Relaxed structures: Al0.3125Ga0.6875As0.6875P0.3125/GaAs0.625P0.375 on GaAs(001)

Each layer is strained to the substrate's lattice, and an alloy is one quasirandom cell.

A superlattice of the two layers (Al8As35Ga40P13), relaxed in r2SCAN:
96
Lattice="7.9917 0 0 0 7.9917 0 0 0 33.0741" pbc="T T T"
Ga 0.001 4.012 0.714
Ga 3.994 4.028 0.672
Al 0.006 7.978 0.726
Al 3.989 7.952 0.675
As 2.015 4.013 2.109
As 5.977 4.01 2.103
As 2.017 7.973 2.111
As 5.975 7.975 2.085
Ga 2.013 2 3.492
Ga 5.978 1.988 3.476
Al 2.049 5.993 3.544
Ga 5.944 6.003 3.524
As 4.004 1.993 4.907
As 7.983 1.99 4.87
P 4.007 6.001 4.897
As 7.982 6 4.877
Ga 4.043 4.049 6.249
Ga 7.943 3.996 6.256
Ga 4.001 7.941 6.279
Ga 7.986 7.99 6.291
As 1.994 4.009 7.602
P 5.997 4.008 7.607
P 1.995 7.977 7.599
P 5.997 7.98 7.606
Al 1.999 1.954 8.926
Ga 5.991 1.998 8.895
Al 6.038 5.995 8.933
Ga 1.953 6.037 8.969
As 4.002 1.987 10.311
As 7.983 1.99 10.318
As 4.006 6.005 10.31
P 7.981 6.005 10.309
Al 4.004 0 11.72
Ga 0 4.05 11.668
Ga 3.994 3.996 11.697
Al 7.981 7.94 11.687
As 1.993 4.014 13.094
As 5.997 4.012 13.094
As 1.992 7.975 13.092
As 5.999 7.974 13.11
Ga 1.98 1.998 14.475
Ga 6.012 2 14.482
Al 2.046 5.997 14.524
Ga 5.945 5.991 14.532
As 0.002 1.998 15.908
As 3.995 1.998 15.86
As 0.002 5.993 15.879
P 3.994 5.994 15.884
Ga 3.996 4.032 17.23
Ga 3.997 7.956 17.238
Ga 0 4.014 17.291
Ga 7.99 7.973 17.3
As 2.017 4.011 18.66
As 5.975 4.01 18.66
As 2.017 7.977 18.679
As 5.975 7.978 18.68
Ga 2.011 2.008 20.049
Ga 5.981 2.008 20.05
Ga 2.046 5.984 20.097
Ga 5.946 5.984 20.096
As 0 2.017 21.443
As 3.996 2.014 21.464
As 0 5.976 21.453
P 3.996 5.976 21.45
Ga 0 0.001 22.814
Ga 3.996 4.049 22.848
Ga 3.996 7.937 22.774
Ga 0 3.998 22.889
P 2.012 4.011 24.184
P 5.981 4.011 24.183
As 2.011 7.978 24.188
As 5.981 7.978 24.188
Ga 2.05 2.048 25.516
Ga 5.943 2.048 25.515
Ga 2 5.945 25.56
Ga 5.992 5.945 25.56
As 0 2.014 26.872
P 3.997 2.016 26.867
P 0 5.974 26.867
P 3.996 5.975 26.869
Ga 0 4.049 28.24
Ga 3.997 3.996 28.193
Ga 0 7.936 28.204
Ga 3.996 7.991 28.158
As 2.013 4.01 29.612
As 5.979 4.011 29.615
As 2.013 7.976 29.591
As 5.979 7.976 29.593
Ga 1.994 1.996 30.982
Ga 5.998 1.995 30.984
Ga 2.059 5.995 31.027
Ga 5.933 5.996 31.031
As 0.001 1.993 32.402
As 3.995 1.993 32.38
As 0.003 6 32.377
P 3.994 5.994 32.4
